Relaxed structures from a DFT study of these cases:
- a Ga dangling bond (backed by three N) with added Cl near the interface of SiO2 on the polar faces of GaN
- a Ga dangling bond (backed by three N) near the interface of SiO2 on the polar faces of GaN

They can include metastable forms and reference structures, such as a clean host or a free molecule. Learned potentials proposed many of the starting structures, and made any amorphous part.

A periodic cell (ClGa79H5N75O73Si33), relaxed in HSE06:
266
Lattice="11.4786 0 0 -0.4415 11.4701 0 0.483 -0.349 25.1699" pbc="T T T"
N 2.265 8.876 0.441
N 8.434 7.239 0.492
N 4.559 11.136 0.606
N 9.341 4.215 0.706
N 6.214 4.91 0.749
N 3.189 5.763 0.719
N 0.084 6.508 0.723
N 5.383 8.034 0.688
N 10.673 9.593 0.827
N 7.683 10.369 0.827
N 1.848 0.482 0.856
N 10.271 1.22 0.911
N 7.154 1.952 0.902
N 0.973 3.499 0.856
N 4.071 2.755 0.975
Ga 4.04 9.37 1.216
Ga 3.683 0.912 1.344
Ga 7.976 5.471 1.261
Ga 1.844 7.088 1.268
Ga 10.217 7.765 1.252
Ga 7.166 8.569 1.319
Ga 0.989 10.114 1.325
Ga 6.724 0.135 1.379
Ga 8.931 2.463 1.435
Ga 2.724 4.028 1.443
Ga 11.082 4.768 1.365
Ga 4.961 6.23 1.376
Ga 0.523 1.733 1.497
Ga 5.841 3.217 1.532
Ga 9.411 10.916 1.484
N 1.85 7.071 3.249
N 10.198 7.803 3.24
N 4.044 9.342 3.218
N 6.703 0.148 3.338
N 3.635 0.922 3.324
N 11.095 4.753 3.321
N 8.005 5.531 3.255
N 4.936 6.284 3.317
N 7.139 8.563 3.272
N 0.974 10.095 3.283
N 0.534 1.709 3.415
N 8.896 2.471 3.385
N 5.82 3.226 3.444
N 2.72 4.01 3.375
N 9.361 10.873 3.408
Ga 1.868 0.41 3.949
Ga 0.068 6.553 3.898
Ga 8.453 7.293 3.937
Ga 5.365 8.075 3.925
Ga 2.301 8.837 3.927
Ga 10.687 9.569 3.934
Ga 10.234 1.201 4.004
Ga 7.136 1.927 4.007
Ga 4.036 2.709 4.003
Ga 0.951 3.506 3.993
Ga 9.319 4.273 3.957
Ga 6.263 5.031 3.991
Ga 3.168 5.801 3.958
Ga 7.578 10.34 3.967
Ga 4.494 11.107 3.951
N 1.848 0.415 5.896
N 10.222 1.196 5.945
N 7.107 1.941 5.942
N 0.944 3.494 5.923
N 9.304 4.278 5.906
N 6.238 5.038 5.943
N 3.171 5.793 5.908
N 0.061 6.55 5.87
N 8.437 7.311 5.902
N 5.365 8.071 5.9
N 2.293 8.839 5.889
N 10.681 9.586 5.885
N 7.56 10.345 5.922
N 4.486 11.116 5.913
N 4.025 2.722 5.955
Ga 0.534 1.695 6.532
Ga 8.873 2.481 6.519
Ga 11.084 4.757 6.514
Ga 1.833 7.052 6.511
Ga 10.204 7.819 6.525
Ga 0.96 10.113 6.525
Ga 9.34 10.854 6.512
Ga 6.687 0.157 6.573
Ga 3.601 0.921 6.554
Ga 5.802 3.247 6.567
Ga 2.7 4.021 6.556
Ga 7.991 5.544 6.594
Ga 4.919 6.306 6.604
Ga 7.116 8.573 6.588
Ga 4.056 9.339 6.562
N 8.845 2.48 8.441
N 6.684 0.166 8.531
N 3.596 0.931 8.507
N 0.538 1.681 8.478
N 5.79 3.265 8.519
N 2.67 4.034 8.501
N 11.071 4.728 8.452
N 1.826 7.043 8.454
N 10.185 7.833 8.483
N 4.054 9.344 8.526
N 0.96 10.129 8.48
N 9.34 10.852 8.452
N 7.967 5.55 8.558
N 4.906 6.311 8.592
N 7.099 8.579 8.564
Ga 10.196 1.207 8.976
Ga 0.037 6.523 9.006
Ga 7.103 1.971 9.143
Ga 4.002 2.753 9.078
Ga 0.918 3.465 9.142
Ga 9.301 4.24 9.107
Ga 2.264 8.827 9.064
Ga 10.684 9.615 9.111
Ga 1.849 0.421 9.178
Ga 3.133 5.788 9.2
Ga 8.435 7.323 9.211
Ga 7.594 10.37 9.16
Ga 4.475 11.136 9.158
Ga 6.212 5.021 9.263
Ga 5.347 8.086 9.281
N 10.165 1.234 10.853
N 0.009 6.499 10.907
N 3.949 2.803 10.971
N 9.28 4.216 11.022
N 2.246 8.793 10.98
N 7.072 1.976 11.098
N 0.866 3.405 11.11
N 10.737 9.634 11.088
N 7.662 10.399 11.109
N 4.457 11.157 11.139
N 1.888 0.427 11.215
N 3.088 5.807 11.199
N 8.451 7.334 11.21
N 6.178 5.008 11.283
N 5.322 8.135 11.315
Ga 1.697 7.063 11.55
Ga 0.392 1.58 11.641
Ga 11.039 4.735 11.618
Ga 10.279 7.823 11.612
Ga 9.465 10.97 11.591
Ga 6.718 0.18 11.721
Ga 3.687 1.07 11.701
Ga 8.87 2.444 11.665
Ga 3.891 9.417 11.734
Ga 5.683 3.156 11.756
Ga 2.616 3.978 11.81
Ga 8.015 5.486 11.793
Ga 1.055 10.07 11.849
Ga 7.16 8.662 11.9
Ga 4.854 6.309 11.978
O 11.078 0.361 13.096
O 4.918 2.091 13.233
H 2.59 3.839 13.334
O 2.401 9.942 13.28
O 9.097 2.039 13.425
O 11.104 5.165 13.364
O 6.701 -0.093 13.481
O 8.433 5.256 13.521
Cl 0.227 8.015 13.458
O 7.357 8.968 13.685
O 4.837 6.26 13.803
Si 9.964 0.934 14.204
Si 9.824 5.279 14.32
Si 7.164 10.412 14.389
O 8.646 11.096 14.603
Si 5.027 2.435 14.84
O 3.231 7.994 14.849
O 6.177 3.596 14.929
Si 2.677 9.503 14.862
Si 3.996 6.589 15.135
O 9.822 6.636 15.249
O 3.827 10.557 15.159
O 3.558 2.918 15.323
O 2.826 5.465 15.33
O 9.935 4.064 15.361
O 10.729 1.564 15.477
O 5.493 1.242 15.818
O 0.993 3.487 15.788
O 6.359 10.368 15.803
Si 2.522 3.995 15.945
O 1.516 9.603 15.984
Si 10.939 3.059 16.091
O 7.527 5.725 16.054
Si 4.968 11.126 16.122
Si 6.906 4.218 16.241
Si 8.719 6.807 16.407
O 4.869 6.726 16.527
O 8.389 8.399 16.618
O 7.934 3.149 16.877
O 10.601 9.854 16.858
O 5.719 4.403 17.333
Si 0.645 9.578 17.356
O 2.761 4.082 17.515
Si 9.139 9.548 17.499
O 10.448 3.082 17.649
O 4.463 10.806 17.613
O 8.23 10.871 17.769
Si 5.389 5.901 17.856
O 9.267 6.354 17.865
Si 8.899 3.081 18.184
O 0.735 8.164 18.181
O 1.147 10.766 18.363
O 6.734 6.389 18.666
Si 2.87 4.855 18.904
O 4.181 5.814 18.92
O 8.652 1.722 18.998
O 9.492 9.053 19.005
Si 8.148 0.203 19.103
O 1.575 5.791 19.136
Si 8.261 5.914 19.06
Si 5.035 -0.217 19.157
O 8.474 4.306 19.171
O 6.575 0.177 19.334
O 4.168 1.134 19.381
Si 1.097 7.284 19.515
Si 1.341 -0.163 19.886
O 3.022 3.652 19.949
O 1.742 1.386 20.123
O 4.143 9.983 20.076
O 2.339 8.022 20.233
O 10.835 11.048 20.245
Si 3.209 2.091 20.279
Si 9.611 10.008 20.318
O 8.7 6.614 20.441
O 8.31 10.939 20.416
O 11.325 7.075 20.554
Si 2.927 9.347 20.946
O 1.766 10.468 20.954
Si 9.893 7.32 21.274
O 9.735 8.917 21.48
O 3.904 2.199 21.726
O 5.327 0.063 22.357
O 3.224 8.931 22.491
Si 4.803 1.491 22.84
O 9.692 6.746 22.811
O 5.731 8.973 23.414
O 4.906 4.502 23.506
O 1.096 7.662 23.52
O 6.011 2.262 23.601
O 9.752 2.254 23.623
O 8.342 4.437 23.637
O 11.051 4.594 23.56
O 2.314 5.072 23.562
O 6.977 6.594 23.645
O 1.098 1.21 23.748
O 7.766 -0.23 23.808
O 4.271 6.929 23.808
Si 2.256 8.719 23.791
O 8.344 8.66 23.772
Ga 5.584 10.709 23.787
O 9.891 10.684 23.835
Ga 0.745 5.91 23.936
Si 8.538 7.075 23.907
O 1.616 10.22 23.863
O 3.68 1.034 23.985
Ga 6.583 4.027 23.97
Ga 10.829 0.922 24.108
Si 9.767 3.79 24.052
Si 3.762 5.407 24.092
Si 5.731 7.572 24.087
Si 8.426 10.184 24.228
Si 2.282 0.292 24.27
H 7.602 1.574 25.048
H 1.466 3.097 25.004
H 11.103 9.366 24.983
H 4.639 2.434 25.132

A periodic cell (ClGa79H5N75O73Si33, charge -1, net moment 1 μB), relaxed in HSE06:
266
Lattice="11.4786 0 0 -0.4415 11.4701 0 0.483 -0.349 25.1699" pbc="T T T"
N 2.283 8.869 0.441
N 8.445 7.228 0.496
N 4.575 11.131 0.601
N 9.361 4.207 0.697
N 6.229 4.903 0.741
N 3.205 5.754 0.714
N 0.1 6.5 0.717
N 5.396 8.03 0.687
N 1.871 0.481 0.847
N 0.991 3.493 0.847
N 10.692 9.586 0.821
N 7.701 10.366 0.829
N 10.292 1.211 0.902
N 7.174 1.946 0.891
N 4.09 2.745 0.962
Ga 4.056 9.366 1.221
Ga 3.702 0.906 1.348
Ga 7.993 5.459 1.262
Ga 1.861 7.081 1.269
Ga 10.236 7.758 1.253
Ga 7.182 8.564 1.322
Ga 1.008 10.111 1.322
Ga 6.741 0.132 1.379
Ga 8.953 2.455 1.431
Ga 2.744 4.018 1.439
Ga 11.102 4.761 1.365
Ga 4.978 6.222 1.375
Ga 0.543 1.727 1.493
Ga 5.859 3.208 1.524
Ga 9.432 10.908 1.483
N 8.031 5.523 3.247
N 1.875 7.067 3.242
N 10.227 7.798 3.235
N 4.068 9.337 3.213
N 6.729 0.142 3.33
N 3.66 0.915 3.319
N 11.121 4.748 3.315
N 4.96 6.278 3.309
N 7.165 8.557 3.268
N 1 10.091 3.274
N 0.561 1.703 3.406
N 8.924 2.464 3.375
N 5.845 3.218 3.431
N 2.745 4.004 3.365
N 9.391 10.867 3.401
Ga 0.097 6.548 3.904
Ga 8.482 7.286 3.935
Ga 5.391 8.069 3.927
Ga 2.326 8.833 3.93
Ga 10.717 9.564 3.94
Ga 1.893 0.402 3.952
Ga 10.262 1.194 4.005
Ga 7.163 1.922 4.003
Ga 4.062 2.704 4.002
Ga 0.977 3.499 3.991
Ga 9.346 4.266 3.956
Ga 6.289 5.023 3.985
Ga 3.191 5.797 3.957
Ga 7.608 10.336 3.964
Ga 4.521 11.101 3.954
N 1.879 0.406 5.891
N 10.255 1.189 5.938
N 7.141 1.937 5.929
N 4.056 2.719 5.943
N 0.976 3.488 5.913
N 9.338 4.272 5.898
N 6.274 5.031 5.928
N 3.198 5.792 5.898
N 0.1 6.548 5.868
N 8.479 7.303 5.89
N 5.4 8.066 5.89
N 2.327 8.838 5.881
N 10.721 9.58 5.884
N 7.601 10.343 5.909
N 4.519 11.109 5.905
Ga 0.568 1.69 6.534
Ga 8.906 2.474 6.517
Ga 11.119 4.755 6.514
Ga 1.872 7.059 6.529
Ga 10.243 7.815 6.534
Ga 1 10.104 6.548
Ga 9.38 10.847 6.519
Ga 6.723 0.15 6.569
Ga 3.634 0.915 6.552
Ga 5.835 3.242 6.562
Ga 2.731 4.019 6.555
Ga 8.024 5.54 6.593
Ga 4.951 6.296 6.594
Ga 7.158 8.568 6.576
Ga 4.088 9.332 6.571
N 8.883 2.475 8.431
N 11.109 4.728 8.442
N 6.731 0.159 8.512
N 3.633 0.926 8.489
N 0.575 1.68 8.469
N 5.827 3.258 8.504
N 2.704 4.036 8.49
N 8.003 5.547 8.549
N 1.873 7.063 8.466
N 10.235 7.829 8.483
N 7.164 8.576 8.531
N 4.099 9.332 8.518
N 1.011 10.121 8.498
N 9.394 10.845 8.453
N 4.941 6.292 8.557
Ga 10.235 1.204 8.979
Ga 0.091 6.52 9.017
Ga 7.138 1.964 9.136
Ga 4.035 2.748 9.066
Ga 0.954 3.464 9.138
Ga 9.337 4.236 9.101
Ga 10.737 9.606 9.141
Ga 1.89 0.424 9.186
Ga 3.17 5.794 9.204
Ga 8.486 7.319 9.213
Ga 5.412 8.066 9.248
Ga 2.326 8.84 9.153
Ga 7.64 10.364 9.151
Ga 4.516 11.125 9.16
Ga 6.24 5.017 9.258
N 10.199 1.234 10.85
N 3.979 2.8 10.95
N 0.075 6.483 10.905
N 9.314 4.212 11.008
N 7.109 1.98 11.084
N 0.901 3.407 11.097
N 2.327 8.832 11.079
N 10.789 9.622 11.119
N 7.71 10.396 11.093
N 4.513 11.164 11.098
N 1.92 0.45 11.196
N 3.127 5.814 11.183
N 8.527 7.319 11.207
N 5.466 8.056 11.201
N 6.205 4.991 11.273
Ga 0.424 1.585 11.638
Ga 11.074 4.732 11.61
Ga 1.753 7.092 11.611
Ga 10.351 7.803 11.632
Ga 9.506 10.966 11.604
Ga 6.748 0.174 11.69
Ga 3.734 1.054 11.688
Ga 8.9 2.444 11.665
Ga 5.707 3.145 11.737
Ga 2.656 3.986 11.787
Ga 8.041 5.477 11.768
Ga 7.219 8.645 11.867
Ga 4.099 9.358 11.89
Ga 1.098 10.111 11.894
Ga 4.892 6.324 11.957
O 11.034 0.363 13.101
O 4.876 2.083 13.214
H 2.613 3.864 13.311
O 9.08 2.052 13.434
O 11.044 5.003 13.385
O 6.75 -0.019 13.461
O 8.379 5.217 13.511
Cl 0.273 7.747 13.483
O 1.734 10.176 13.603
O 7.373 9 13.653
O 4.764 6.332 13.79
Si 9.934 0.936 14.214
Si 9.764 5.226 14.316
Si 7.143 10.433 14.37
O 8.616 11.113 14.664
Si 4.951 2.429 14.818
O 3.045 8.028 14.792
O 6.106 3.588 14.914
Si 2.469 9.552 14.885
Si 3.879 6.664 15.093
O 3.727 10.535 15.063
O 9.759 6.61 15.221
O 3.488 2.938 15.304
O 2.752 5.489 15.304
O 9.845 4.064 15.421
O 10.699 1.572 15.489
O 6.27 10.354 15.748
O 5.391 1.22 15.787
O 0.922 3.518 15.818
Si 2.459 4.023 15.927
O 7.449 5.741 16.03
Si 4.859 11.091 16.041
Si 10.875 3.061 16.114
Si 6.819 4.237 16.217
O 1.55 9.575 16.216
Si 8.662 6.801 16.38
O 4.75 6.792 16.507
O 8.353 8.397 16.61
O 7.829 3.166 16.88
O 10.555 9.863 16.891
O 5.618 4.451 17.287
O 2.71 4.114 17.498
Si 0.571 9.578 17.469
Si 9.083 9.554 17.495
O 4.36 10.775 17.545
O 10.358 3.061 17.671
Si 5.295 5.949 17.813
O 9.191 6.342 17.847
O 8.152 10.865 17.753
Si 8.8 3.081 18.179
O 0.615 8.157 18.282
O 1.027 10.771 18.489
O 6.653 6.413 18.632
Si 2.816 4.857 18.9
O 4.112 5.836 18.911
O 8.531 1.72 18.988
Si 8.172 5.918 19.036
O 9.431 9.082 19.015
Si 4.929 -0.241 19.083
Si 8.047 0.192 19.076
O 8.376 4.309 19.167
O 1.512 5.772 19.176
O 6.47 0.144 19.283
O 4.063 1.112 19.322
Si 1.025 7.259 19.573
O 2.972 3.636 19.928
Si 1.252 -0.162 20.006
O 4.034 9.981 20.034
O 1.691 1.38 20.239
Si 3.17 2.08 20.273
O 2.269 7.998 20.287
Si 9.517 10.018 20.341
O 8.618 6.612 20.423
O 8.207 10.942 20.4
O 10.743 11.065 20.378
O 11.255 7.039 20.605
Si 2.867 9.337 20.961
O 1.693 10.442 21.04
Si 9.808 7.305 21.271
O 9.624 8.899 21.48
O 3.953 2.195 21.678
O 5.337 0.046 22.349
O 3.233 8.926 22.494
Si 4.821 1.482 22.814
O 9.646 6.723 22.803
O 5.735 8.964 23.41
O 4.914 4.492 23.501
O 11.055 4.599 23.547
O 1.107 7.658 23.524
O 9.776 2.247 23.612
O 6.026 2.252 23.58
O 8.351 4.417 23.633
O 2.324 5.062 23.558
O 1.109 1.196 23.737
O 6.971 6.579 23.653
O 7.776 -0.241 23.805
O 4.274 6.922 23.806
O 8.336 8.648 23.794
Si 2.272 8.71 23.798
Ga 5.592 10.701 23.785
O 9.898 10.671 23.826
Ga 0.757 5.905 23.932
Si 8.527 7.063 23.922
O 1.632 10.212 23.875
O 3.684 1.042 23.953
Si 9.78 3.782 24.046
Ga 6.592 4.016 23.965
Ga 10.842 0.908 24.102
Si 3.771 5.398 24.091
Si 5.732 7.567 24.09
Si 8.435 10.176 24.234
Si 2.299 0.288 24.262
H 7.625 1.565 25.038
H 1.485 3.092 24.996
H 11.123 9.357 24.976
H 4.652 2.419 25.118
